Relaxed structures from a DFT study of a 3-layer stack of WSi2N4 in AbBcBbA BcCaCcB AbBcBbA stacking; sites lettered from the bottom, anions in capitals

They can include metastable forms, forms that only their symmetry keeps from distorting, and reference structures, such as a clean host or a free molecule. Many lattices were held, and may come from another functional.

A free-standing sheet (12 N, 6 Si and 3 W atoms), relaxed in r2SCAN+rVV10:
21
Lattice="2.5073 -1.4476 0 2.5073 1.4476 0 0 0 42" pbc="T T F"
N 0 0 7.569
Si 1.672 0 8.061
N 1.672 0 9.795
W 3.343 0 11.05
N 1.672 0 12.306
Si 1.672 0 14.04
N 0 0 14.528
N 1.672 0 17.521
Si 3.343 0 18.011
N 3.343 0 19.745
W 0 0 21
N 3.343 0 22.255
Si 3.343 0 23.989
N 1.672 0 24.479
N 0 0 27.472
Si 1.672 0 27.96
N 1.672 0 29.694
W 3.343 0 30.95
N 1.672 0 32.205
Si 1.672 0 33.939
N 0 0 34.431

A free-standing sheet (12 N, 6 Si and 3 W atoms), relaxed in rev-vdW-DF2:
21
Lattice="2.5192 -1.4544 0 2.5192 1.4544 0 0 0 42" pbc="T T F"
N 0 0 7.511
Si 1.679 0 8.009
N 1.679 0 9.754
W 3.359 0 11.009
N 1.679 0 12.265
Si 1.679 0 14.01
N 0 0 14.506
N 1.679 0 17.502
Si 3.359 0 18
N 3.359 0 19.744
W 0 0 21
N 3.359 0 22.256
Si 3.359 0 24
N 1.679 0 24.498
N 0 0 27.494
Si 1.679 0 27.99
N 1.679 0 29.735
W 3.359 0 30.991
N 1.679 0 32.246
Si 1.679 0 33.991
N 0 0 34.489

A free-standing sheet (12 N, 6 Si and 3 W atoms), relaxed in optB86b-vdW:
21
Lattice="2.5187 -1.4542 0 2.5187 1.4542 0 0 0 42" pbc="T T F"
N 0 0 7.509
Si 1.679 0 8.009
N 1.679 0 9.754
W 3.358 0 11.01
N 1.679 0 12.266
Si 1.679 0 14.011
N 0 0 14.51
N 1.679 0 17.499
Si 3.358 0 17.999
N 3.358 0 19.744
W 0 0 21
N 3.358 0 22.256
Si 3.358 0 24.001
N 1.679 0 24.501
N 0 0 27.49
Si 1.679 0 27.989
N 1.679 0 29.734
W 3.358 0 30.99
N 1.679 0 32.246
Si 1.679 0 33.991
N 0 0 34.491

A free-standing sheet (12 N, 6 Si and 3 W atoms), relaxed in LDA:
21
Lattice="2.4984 -1.4425 0 2.4984 1.4425 0 0 0 42" pbc="T T F"
N 0 0 7.607
Si 1.666 0 8.098
N 1.666 0 9.83
W 3.331 0 11.072
N 1.666 0 12.314
Si 1.666 0 14.046
N 0 0 14.535
N 1.666 0 17.536
Si 3.331 0 18.026
N 3.331 0 19.758
W 0 0 21
N 3.331 0 22.242
Si 3.331 0 23.974
N 1.666 0 24.464
N 0 0 27.465
Si 1.666 0 27.954
N 1.666 0 29.686
W 3.331 0 30.928
N 1.666 0 32.17
Si 1.666 0 33.902
N 0 0 34.393
